Relaxed structures: R3m GeTe(11-20) on P63/m Ba4Ta2O9(0001)

5 cells of GeTe(11-20) on 4 of Ba4Ta2O9(0001), with [2-201] along [11-20]; the film is strained by +2.2% and −3.7% in the plane and +1.1% along its normal. The learned potential PET-MAD placed the film on the substrate, for up to three pairs of terminations. DFT then relaxed up to 6 Å on each side of the interface, with the rest of the substrate held and the rest of the film rigid, and the same atoms of each slab alone.

The interface (48 Ba, 55 Ge, 108 O, 24 Ta and 55 Te atoms), relaxed in r2SCAN+rVV10:
290
Lattice="6.0695 0 0 0 21.0252 0 0 0 61.44" pbc="T T F"
Ba 0.036 10.47 6.836
Ba 0.036 20.983 6.836
O 2.014 10.033 8.153
O 2.014 20.545 8.153
O 5.711 1.758 8.321
O 2.607 7.179 8.348
O 4.799 9.132 8.314
O 5.711 12.27 8.321
O 2.607 17.692 8.348
O 4.799 19.645 8.314
O 1.551 4.026 8.372
O 4.758 4.54 8.403
O 1.551 14.538 8.372
O 4.758 15.053 8.403
Ba 0.042 6.808 8.667
Ba 0.042 17.32 8.667
Ba 3.032 1.915 8.794
Ba 3.032 12.427 8.794
Ta 6.051 3.471 9.177
Ta 3.088 8.76 9.156
Ta 6.051 13.984 9.177
Ta 3.088 19.273 9.156
Ba 3.043 5.264 10.494
Ba 3.043 15.777 10.494
O 1.602 8.309 10.62
O 1.602 18.821 10.62
O 1.175 2.469 10.685
O 4.607 2.931 10.698
O 0.258 5 10.657
O 4.215 7.766 10.651
O 3.35 10.291 10.655
O 1.175 12.982 10.685
O 4.607 13.444 10.698
O 0.258 15.513 10.657
O 4.215 18.278 10.651
O 3.35 20.804 10.655
Ba 6.066 0.001 10.752
Ba 6.066 10.513 10.752
Ta 0 3.504 12.147
Ta 3.035 8.761 12.147
Ta 0 14.017 12.147
Ta 3.035 19.273 12.147
Ba 3.035 1.752 12.595
Ba 0 7.008 12.595
Ba 3.035 12.265 12.595
Ba 0 17.521 12.595
O 5.654 1.862 12.992
O 1.63 3.966 12.992
O 4.855 4.685 12.992
O 2.619 7.118 12.992
O 4.665 9.222 12.992
O 1.82 9.941 12.992
O 5.654 12.374 12.992
O 1.63 14.478 12.992
O 4.855 15.198 12.992
O 2.619 17.631 12.992
O 4.665 19.734 12.992
O 1.82 20.454 12.992
Ba 0 0 14.766
Ba 3.035 5.256 14.766
Ba 0 10.513 14.766
Ba 3.035 15.769 14.766
O 4.249 0.571 16.54
O 1.405 1.291 16.54
O 3.45 3.394 16.54
O 1.214 5.827 16.54
O 4.439 6.547 16.54
O 0.415 8.651 16.54
O 4.249 11.084 16.54
O 1.405 11.803 16.54
O 3.45 13.907 16.54
O 1.214 16.34 16.54
O 4.439 17.06 16.54
O 0.415 19.163 16.54
Ba 0 3.504 16.936
Ba 3.035 8.761 16.936
Ba 0 14.017 16.936
Ba 3.035 19.273 16.936
Ta 3.035 1.752 17.384
Ta 0 7.008 17.384
Ta 3.035 12.265 17.384
Ta 0 17.521 17.384
Ba 0 0 18.87
O 2.745 0.235 18.87
O 4.494 2.26 18.87
O 1.866 2.762 18.87
Ba 3.035 5.256 18.87
O 5.779 5.491 18.87
O 1.459 7.516 18.87
O 4.9 8.018 18.87
Ba 0 10.513 18.87
O 2.745 10.747 18.87
O 4.494 12.772 18.87
O 1.866 13.275 18.87
Ba 3.035 15.769 18.87
O 5.779 16.004 18.87
O 1.459 18.029 18.87
O 4.9 18.531 18.87
Ta 3.035 1.752 20.356
Ta 0 7.008 20.356
Ta 3.035 12.265 20.356
Ta 0 17.521 20.356
Ba 0 3.504 20.804
Ba 3.035 8.761 20.804
Ba 0 14.017 20.804
Ba 3.035 19.273 20.804
O 4.249 0.571 21.2
O 1.405 1.291 21.2
O 3.45 3.394 21.2
O 1.214 5.827 21.2
O 4.439 6.547 21.2
O 0.415 8.651 21.2
O 4.249 11.084 21.2
O 1.405 11.803 21.2
O 3.45 13.907 21.2
O 1.214 16.34 21.2
O 4.439 17.06 21.2
O 0.415 19.163 21.2
Ba 0 0 22.974
Ba 3.035 5.256 22.974
Ba 0 10.513 22.974
Ba 3.035 15.769 22.974
O 5.654 1.862 24.748
O 1.63 3.966 24.748
O 4.855 4.685 24.748
O 2.619 7.118 24.748
O 4.665 9.222 24.748
O 1.82 9.941 24.748
O 5.654 12.374 24.748
O 1.63 14.478 24.748
O 4.855 15.198 24.748
O 2.619 17.631 24.748
O 4.665 19.734 24.748
O 1.82 20.454 24.748
Ba 3.035 1.752 25.145
Ba 0 7.008 25.145
Ba 3.035 12.265 25.145
Ba 0 17.521 25.145
Ta 6.067 3.503 25.602
Ta 3.032 8.762 25.578
Ta 0.001 14.017 25.596
Ta 3.036 19.278 25.588
Ba 3.027 5.258 26.987
O 1.554 8.227 27.03
Ba 3.028 15.774 26.985
O 1.169 2.507 27.105
O 4.627 3.04 27.114
O 0.314 5.033 27.077
O 4.193 7.746 27.061
O 3.292 10.27 27.079
O 1.159 12.996 27.084
O 4.622 13.546 27.114
O 0.315 15.534 27.074
O 4.204 18.245 27.067
O 1.575 18.715 27.059
O 3.294 20.769 27.088
Ba 0.002 0.004 27.242
Ba 6.064 10.522 27.203
Ta 0.032 3.506 28.591
Ta 2.997 8.768 28.556
Ta 0.027 13.988 28.573
Ta 3.02 19.243 28.583
Ba 6.044 7.185 28.932
Ba 6.067 17.668 28.97
Ba 3.057 1.586 29.066
Ba 3.06 12.078 29.062
O 1.703 9.841 29.348
O 5.623 1.934 29.426
O 1.72 3.897 29.44
O 2.606 7.058 29.364
O 4.563 9.283 29.403
O 5.619 12.426 29.425
O 1.733 14.357 29.391
O 2.668 17.532 29.427
O 4.599 19.789 29.387
O 1.738 20.335 29.373
O 4.979 4.797 29.492
O 5.021 15.285 29.513
Ba 3.063 5.3 30.875
Ba 3.078 15.637 30.883
Te 4.96 8.383 33.242
Te 4.961 0.023 33.305
Te 4.949 12.676 33.25
Ge 1.571 0.005 33.498
Te 5.054 4.144 33.514
Ge 1.564 8.398 33.456
Ge 1.544 12.653 33.455
Te 5.06 16.942 33.5
Ge 1.603 4.131 33.745
Ge 1.618 16.934 33.731
Ge 4.731 10.595 35.116
Ge 4.771 14.735 35.246
Ge 4.775 2.04 35.291
Ge 4.788 6.442 35.264
Te 1.878 10.511 35.281
Ge 4.779 19.129 35.316
Te 1.913 6.322 35.435
Te 1.907 14.689 35.404
Te 1.92 2.013 35.475
Te 1.919 19.002 35.489
Te 4.954 4.272 37.64
Te 4.955 8.486 37.605
Te 4.957 12.657 37.583
Te 4.956 16.878 37.626
Te 4.947 0.079 37.663
Ge 1.581 4.357 37.731
Ge 1.584 8.549 37.717
Ge 1.588 12.755 37.719
Ge 1.583 16.956 37.742
Ge 1.583 0.134 37.773
Te 1.91 2.152 39.695
Ge 4.728 2.365 39.691
Te 1.91 6.357 39.695
Ge 4.728 6.57 39.691
Te 1.91 10.562 39.695
Ge 4.728 10.775 39.691
Te 1.91 14.767 39.695
Ge 4.728 14.98 39.691
Te 1.91 18.972 39.695
Ge 4.728 19.185 39.691
Te 4.945 0.049 41.806
Ge 1.694 0.263 41.802
Te 4.945 4.254 41.806
Ge 1.694 4.468 41.802
Te 4.945 8.459 41.806
Ge 1.694 8.673 41.802
Te 4.945 12.664 41.806
Ge 1.694 12.878 41.802
Te 4.945 16.869 41.806
Ge 1.694 17.083 41.802
Te 1.91 2.152 43.917
Ge 4.728 2.365 43.913
Te 1.91 6.357 43.917
Ge 4.728 6.57 43.913
Te 1.91 10.562 43.917
Ge 4.728 10.775 43.913
Te 1.91 14.767 43.917
Ge 4.728 14.98 43.913
Te 1.91 18.972 43.917
Ge 4.728 19.185 43.913
Te 4.945 0.049 46.028
Ge 1.694 0.263 46.025
Te 4.945 4.254 46.028
Ge 1.694 4.468 46.025
Te 4.945 8.459 46.028
Ge 1.694 8.673 46.025
Te 4.945 12.664 46.028
Ge 1.694 12.878 46.025
Te 4.945 16.869 46.028
Ge 1.694 17.083 46.025
Te 1.91 2.152 48.139
Ge 4.728 2.365 48.136
Te 1.91 6.357 48.139
Ge 4.728 6.57 48.136
Te 1.91 10.562 48.139
Ge 4.728 10.775 48.136
Te 1.91 14.767 48.139
Ge 4.728 14.98 48.136
Te 1.91 18.972 48.139
Ge 4.728 19.185 48.136
Ge 1.587 0.159 50.11
Ge 1.587 4.364 50.11
Ge 1.587 8.569 50.11
Ge 1.587 12.774 50.11
Ge 1.587 16.979 50.11
Te 4.945 0.073 50.181
Te 4.945 4.278 50.181
Te 4.945 8.483 50.181
Te 4.945 12.688 50.181
Te 4.945 16.893 50.181
Te 1.909 2.118 52.457
Te 1.909 6.323 52.457
Te 1.909 10.528 52.457
Te 1.909 14.733 52.457
Te 1.909 18.938 52.457
Ge 4.783 2.194 52.659
Ge 4.783 6.399 52.659
Ge 4.783 10.604 52.659
Ge 4.783 14.809 52.659
Ge 4.783 19.014 52.659
Ge 1.637 0.038 54.289
Ge 1.637 4.243 54.289
Ge 1.637 8.448 54.289
Ge 1.637 12.653 54.289
Ge 1.637 16.858 54.289
Te 4.971 0.037 54.544
Te 4.971 4.242 54.544
Te 4.971 8.447 54.544
Te 4.971 12.652 54.544
Te 4.971 16.858 54.544

The strained slab of R3m GeTe(11-20) alone (55 Ge and 55 Te atoms), relaxed in r2SCAN+rVV10:
110
Lattice="6.0695 0 0 0 21.0252 0 0 0 34.56" pbc="T T F"
Te 4.908 0.005 6.737
Te 4.908 4.21 6.737
Te 4.908 8.415 6.737
Te 4.908 12.621 6.738
Te 4.907 16.826 6.737
Ge 1.509 4.196 6.962
Ge 1.51 8.401 6.962
Ge 1.51 12.606 6.962
Ge 1.508 16.811 6.962
Ge 1.509 21.016 6.962
Ge 4.697 2.156 8.617
Ge 4.697 6.361 8.617
Ge 4.698 10.566 8.617
Ge 4.698 14.771 8.617
Ge 4.697 18.976 8.617
Te 1.831 2.074 8.803
Te 1.831 6.279 8.803
Te 1.831 10.484 8.803
Te 1.831 14.69 8.803
Te 1.83 18.894 8.803
Te 4.881 0.045 10.991
Te 4.881 4.25 10.991
Te 4.881 8.455 10.991
Te 4.882 12.66 10.991
Te 4.882 16.865 10.991
Ge 1.51 0.124 11.099
Ge 1.51 4.329 11.099
Ge 1.51 8.534 11.099
Ge 1.511 12.739 11.099
Ge 1.511 16.944 11.099
Te 1.839 2.131 13.061
Ge 4.657 2.344 13.057
Te 1.839 6.336 13.061
Ge 4.657 6.549 13.057
Te 1.839 10.541 13.061
Ge 4.657 10.754 13.057
Te 1.839 14.746 13.061
Ge 4.657 14.959 13.057
Te 1.839 18.951 13.061
Ge 4.657 19.164 13.057
Te 4.874 0.028 15.172
Ge 1.622 0.242 15.169
Te 4.874 4.234 15.172
Ge 1.622 4.447 15.169
Te 4.874 8.438 15.172
Ge 1.622 8.652 15.169
Te 4.874 12.644 15.172
Ge 1.622 12.857 15.169
Te 4.874 16.849 15.172
Ge 1.622 17.062 15.169
Te 1.839 2.131 17.284
Ge 4.657 2.344 17.28
Te 1.839 6.336 17.284
Ge 4.657 6.549 17.28
Te 1.839 10.541 17.284
Ge 4.657 10.754 17.28
Te 1.839 14.746 17.284
Ge 4.657 14.959 17.28
Te 1.839 18.951 17.284
Ge 4.657 19.164 17.28
Te 4.874 0.028 19.395
Ge 1.622 0.242 19.391
Te 4.874 4.234 19.395
Ge 1.622 4.447 19.391
Te 4.874 8.438 19.395
Ge 1.622 8.652 19.391
Te 4.874 12.644 19.395
Ge 1.622 12.857 19.391
Te 4.874 16.849 19.395
Ge 1.622 17.062 19.391
Te 1.839 2.131 21.506
Ge 4.657 2.344 21.502
Te 1.839 6.336 21.506
Ge 4.657 6.549 21.502
Te 1.839 10.541 21.506
Ge 4.657 10.754 21.502
Te 1.839 14.746 21.506
Ge 4.657 14.959 21.502
Te 1.839 18.951 21.506
Ge 4.657 19.164 21.502
Ge 1.516 0.138 23.476
Te 4.873 0.052 23.547
Ge 1.516 4.343 23.476
Te 4.873 4.258 23.547
Ge 1.516 8.548 23.476
Te 4.873 8.463 23.547
Te 4.873 12.668 23.547
Ge 1.516 12.753 23.476
Te 4.873 16.873 23.547
Ge 1.516 16.958 23.476
Te 1.837 2.097 25.823
Te 1.837 6.302 25.823
Te 1.837 10.507 25.823
Te 1.837 14.712 25.823
Te 1.837 18.917 25.823
Ge 4.712 2.173 26.025
Ge 4.712 6.378 26.025
Ge 4.712 10.583 26.025
Ge 4.712 14.788 26.025
Ge 4.712 18.993 26.025
Ge 1.566 0.017 27.655
Ge 1.566 4.222 27.655
Ge 1.566 8.427 27.655
Ge 1.566 12.632 27.655
Ge 1.566 16.837 27.655
Te 4.9 0.017 27.91
Te 4.9 4.222 27.91
Te 4.9 8.427 27.91
Te 4.9 12.632 27.91
Te 4.9 16.837 27.91
